Relaxed point defects in TaZr3Mo4C8 (P63/mmc)

Each is one defect in a periodic cell, named by the atoms that it adds and removes. Nearby atoms may have rearranged, and its site needn't be the most stable one. Unless it was free, the lattice is the bulk crystal's, which may come from another functional.

One interstitial H atom (C16HMo8Ta2Zr6), relaxed in r2SCAN with the lattice free:
33
Lattice="6.2886 0.0022 0 3.1424 -5.4472 0 0 0 -10.5605" pbc="T T T"
Zr 4.715 -2.726 -10.558
Ta 6.284 0.001 -10.545
C 4.679 -4.561 -9.216
C 7.892 -4.561 -9.215
C 3.144 -1.82 -9.185
C 6.286 -1.778 -9.216
Mo 3.143 -3.646 -7.939
Mo 6.289 -3.635 -7.939
Mo 1.561 -0.906 -7.939
Mo 4.725 -0.905 -7.939
C 4.679 -4.561 -6.663
C 7.892 -4.561 -6.664
C 3.144 -1.82 -6.693
C 6.286 -1.778 -6.663
Zr 4.715 -2.726 -5.32
Zr 7.859 -2.726 -5.318
Zr 3.144 -0.003 -5.318
Ta 6.284 0.001 -5.333
C 3.121 -3.694 -3.969
C 1.532 -0.889 -3.96
C 4.756 -0.862 -3.969
C 6.31 -3.647 -3.932
Mo 4.704 -4.564 -2.659
Mo 7.868 -4.547 -2.659
H 4.705 -2.721 -2.659
Mo 3.121 -1.806 -2.659
Mo 6.301 -1.799 -2.659
C 6.31 -3.647 -1.386
C 1.532 -0.889 -1.358
C 3.121 -3.694 -1.349
C 4.756 -0.862 -1.349
Zr 7.859 -2.726 0
Zr 3.144 -0.003 0
